Relaxed surfaces of W3MnB4 (Pmm2)

Miller indices refer to the conventional cell with roughly a = 3.1 Å, b = 3.1 Å, c = 8.3 Å. A slab's termination, or an adsorbate's site, needn't be the most stable one. Unless it was free, the lattice is the bulk crystal's, which may come from another functional.

A (111) slab (16 B, 4 Mn and 12 W atoms, net moment 9.1 μB), relaxed in RPBE with the first 16 atoms held:
32
Lattice="4.4199 0 0 2.1564 8.6209 0 0 0 21.9858" pbc="T T F"
B 3.35 3.098 6.147
B 2.229 7.452 6.161
B 5.602 6.031 6.337
W 1.127 3.68 6.467
W 4.45 8.026 6.504
B 2.295 1.725 6.703
Mn 4.476 1.09 6.767
W 3.367 5.417 6.766
B 1.185 2.362 8.256
B 4.473 6.84 8.3
W 3.395 3.085 8.447
W 2.264 7.49 8.472
Mn 2.317 0.57 8.923
W 5.605 4.808 8.904
B 4.527 1.098 9.063
B 3.395 5.527 9.095
B 3.46 1.825 10.431
B 2.314 6.284 10.46
W 1.246 2.529 10.608
W 4.518 6.93 10.611
Mn 0.176 0.002 10.998
W 3.472 4.254 10.99
B 2.365 0.557 11.198
B 5.658 4.96 11.204
W 3.506 1.969 12.692
W 2.359 6.371 12.703
B 1.298 1.322 12.915
W 1.279 3.733 13.024
B 4.54 5.754 13
Mn 4.598 8.062 13.079
B 2.359 8.606 13.242
B 3.492 4.33 13.35

A (111) slab (16 B, 4 Mn and 12 W atoms, net moment 9.1 μB), relaxed in RPBE with the first 16 atoms held:
32
Lattice="4.4199 0 0 2.1564 8.6209 0 0 0 21.9858" pbc="T T F"
B 3.485 4.324 6.112
B 2.354 8.601 6.222
W 1.27 3.72 6.449
Mn 4.588 8.055 6.382
B 4.537 5.744 6.488
B 1.288 1.317 6.569
W 3.496 1.964 6.799
W 2.356 6.368 6.778
B 2.371 0.532 8.287
B 5.659 4.961 8.256
Mn 0.161 0.004 8.427
W 3.449 4.242 8.446
W 1.239 2.519 8.903
W 4.527 6.924 8.878
B 3.449 1.795 9.095
B 2.317 6.274 9.05
B 4.527 1.09 10.437
B 3.399 5.502 10.452
Mn 2.312 0.554 10.571
W 5.612 4.801 10.613
W 3.402 3.067 10.993
W 2.216 7.496 10.973
B 4.443 6.855 11.122
B 1.201 2.34 11.246
Mn 4.476 1.081 12.714
W 3.367 5.424 12.729
B 2.298 1.719 12.767
W 1.129 3.677 13.016
W 4.445 8.008 12.959
B 5.603 6.019 13.179
B 3.357 3.09 13.318
B 2.22 7.448 13.302

A (111) slab with H added as an adsorbate (32 B, 1 H, 8 Mn and 24 W atoms, net moment 18.1 μB), relaxed in RPBE with the first 32 atoms held:
65
Lattice="8.8398 0 0 2.1564 8.6209 0 0 0 21.9858" pbc="T T F"
B 3.485 4.324 6.112
B 7.905 4.324 6.112
B 2.354 8.601 6.222
B 6.774 8.601 6.222
W 1.27 3.72 6.449
W 5.69 3.72 6.449
Mn 4.588 8.055 6.382
Mn 9.008 8.055 6.382
B 4.537 5.744 6.488
B 8.957 5.744 6.488
B 1.288 1.317 6.569
B 5.708 1.317 6.569
W 3.496 1.964 6.799
W 7.916 1.964 6.799
W 2.356 6.368 6.778
W 6.776 6.368 6.778
B 2.371 0.532 8.287
B 6.791 0.532 8.287
B 5.659 4.961 8.256
B 10.079 4.961 8.256
Mn 0.161 0.004 8.427
Mn 4.581 0.004 8.427
W 3.449 4.242 8.446
W 7.869 4.242 8.446
W 1.239 2.519 8.903
W 5.659 2.519 8.903
W 4.527 6.924 8.878
W 8.947 6.924 8.878
B 3.449 1.795 9.095
B 7.869 1.795 9.095
B 2.317 6.274 9.05
B 6.737 6.274 9.05
B 4.529 1.091 10.426
B 8.947 1.091 10.433
B 3.395 5.507 10.449
B 7.815 5.502 10.45
Mn 2.315 0.554 10.566
Mn 6.731 0.556 10.568
W 5.603 4.796 10.609
W 10.026 4.798 10.61
W 3.404 3.065 11.018
W 7.822 3.068 10.994
W 2.21 7.5 10.967
W 6.637 7.494 10.976
B 4.443 6.863 11.114
B 8.861 6.857 11.119
B 1.203 2.338 11.25
B 5.623 2.338 11.249
Mn 4.49 1.033 12.663
Mn 8.894 1.082 12.715
B 2.286 1.717 12.744
B 6.726 1.703 12.744
W 7.767 5.415 12.731
W 3.354 5.453 12.708
W 1.113 3.684 13.019
W 5.573 3.689 13.034
W 4.438 8.001 12.957
W 8.86 8.005 12.954
B 5.595 6.019 13.198
B 10.014 6.019 13.175
B 7.775 3.077 13.321
B 6.635 7.436 13.305
B 2.208 7.455 13.295
B 3.323 3.116 13.351
H 4.272 2.785 14.21

A (111) slab with H added as an adsorbate (32 B, 1 H, 8 Mn and 24 W atoms, net moment 18.1 μB), relaxed in RPBE with the first 32 atoms held:
65
Lattice="8.8398 0 0 2.1564 8.6209 0 0 0 21.9858" pbc="T T F"
B 3.35 3.098 6.147
B 7.77 3.098 6.147
B 2.229 7.452 6.161
B 6.649 7.452 6.161
B 5.602 6.031 6.337
B 10.022 6.031 6.337
W 1.127 3.68 6.467
W 5.547 3.68 6.467
W 4.45 8.026 6.504
W 8.87 8.026 6.504
B 2.295 1.725 6.703
B 6.714 1.725 6.703
Mn 4.476 1.09 6.767
Mn 8.896 1.09 6.767
W 3.367 5.417 6.766
W 7.787 5.417 6.766
B 1.185 2.362 8.256
B 5.605 2.362 8.256
B 4.473 6.84 8.3
B 8.893 6.84 8.3
W 3.395 3.085 8.447
W 7.815 3.085 8.447
W 2.264 7.49 8.472
W 6.683 7.49 8.472
Mn 2.317 0.57 8.923
Mn 6.737 0.57 8.923
W 5.605 4.808 8.904
W 10.025 4.808 8.904
B 4.527 1.098 9.063
B 8.947 1.098 9.063
B 3.395 5.527 9.095
B 7.815 5.527 9.095
B 3.459 1.821 10.431
B 7.878 1.819 10.424
B 2.315 6.283 10.46
B 6.736 6.28 10.46
W 1.25 2.527 10.608
W 5.662 2.528 10.604
W 4.522 6.931 10.614
W 8.94 6.93 10.61
Mn 0.179 0 10.995
Mn 4.583 0 11.019
W 3.472 4.259 10.985
W 7.894 4.252 10.986
B 2.365 0.554 11.207
B 6.776 0.557 11.211
B 5.66 4.95 11.198
B 1.24 4.958 11.203
W 3.513 1.98 12.684
W 7.944 1.971 12.678
W 6.791 6.343 12.699
W 2.367 6.361 12.704
B 1.298 1.305 12.836
B 5.751 1.291 12.781
W 1.284 3.735 13.022
W 5.705 3.733 13.02
B 4.544 5.741 13.007
B 8.966 5.745 13.01
Mn 4.578 8.039 13.088
Mn 9.048 8.046 13.092
B 2.36 8.602 13.237
B 6.829 8.579 13.255
B 3.5 4.323 13.352
B 7.923 4.315 13.352
H 3.709 0.491 14.063

A (111) slab (32 B, 8 Mn and 24 W atoms, net moment 18 μB), relaxed in RPBE with the first 32 atoms held:
64
Lattice="8.8398 0 0 2.1564 8.6209 0 0 0 21.9858" pbc="T T F"
B 3.485 4.324 6.112
B 7.905 4.324 6.112
B 2.354 8.601 6.222
B 6.774 8.601 6.222
W 1.27 3.72 6.449
W 5.69 3.72 6.449
Mn 4.588 8.055 6.382
Mn 9.008 8.055 6.382
B 4.537 5.744 6.488
B 8.957 5.744 6.488
B 1.288 1.317 6.569
B 5.708 1.317 6.569
W 3.496 1.964 6.799
W 7.916 1.964 6.799
W 2.356 6.368 6.778
W 6.776 6.368 6.778
B 2.371 0.532 8.287
B 6.791 0.532 8.287
B 5.659 4.961 8.256
B 10.079 4.961 8.256
Mn 0.161 0.004 8.427
Mn 4.581 0.004 8.427
W 3.449 4.242 8.446
W 7.869 4.242 8.446
W 1.239 2.519 8.903
W 5.659 2.519 8.903
W 4.527 6.924 8.878
W 8.947 6.924 8.878
B 3.449 1.795 9.095
B 7.869 1.795 9.095
B 2.317 6.274 9.05
B 6.737 6.274 9.05
B 4.528 1.089 10.436
B 8.947 1.089 10.435
B 3.398 5.501 10.45
B 7.818 5.501 10.451
Mn 2.312 0.554 10.571
Mn 6.731 0.554 10.571
W 5.61 4.8 10.612
W 10.03 4.8 10.612
W 3.402 3.066 10.993
W 7.822 3.066 10.993
W 2.215 7.496 10.971
W 6.634 7.495 10.971
B 4.442 6.855 11.122
B 8.862 6.854 11.122
B 1.201 2.34 11.244
B 5.621 2.34 11.244
Mn 4.475 1.08 12.711
Mn 8.896 1.079 12.713
W 3.367 5.422 12.725
W 7.785 5.422 12.726
B 2.299 1.716 12.765
B 6.719 1.717 12.766
W 1.128 3.674 13.015
W 5.548 3.674 13.016
W 4.442 8.006 12.959
W 8.863 8.006 12.959
B 5.601 6.017 13.173
B 10.022 6.018 13.167
B 3.356 3.088 13.317
B 7.777 3.089 13.317
B 2.218 7.447 13.301
B 6.638 7.445 13.302
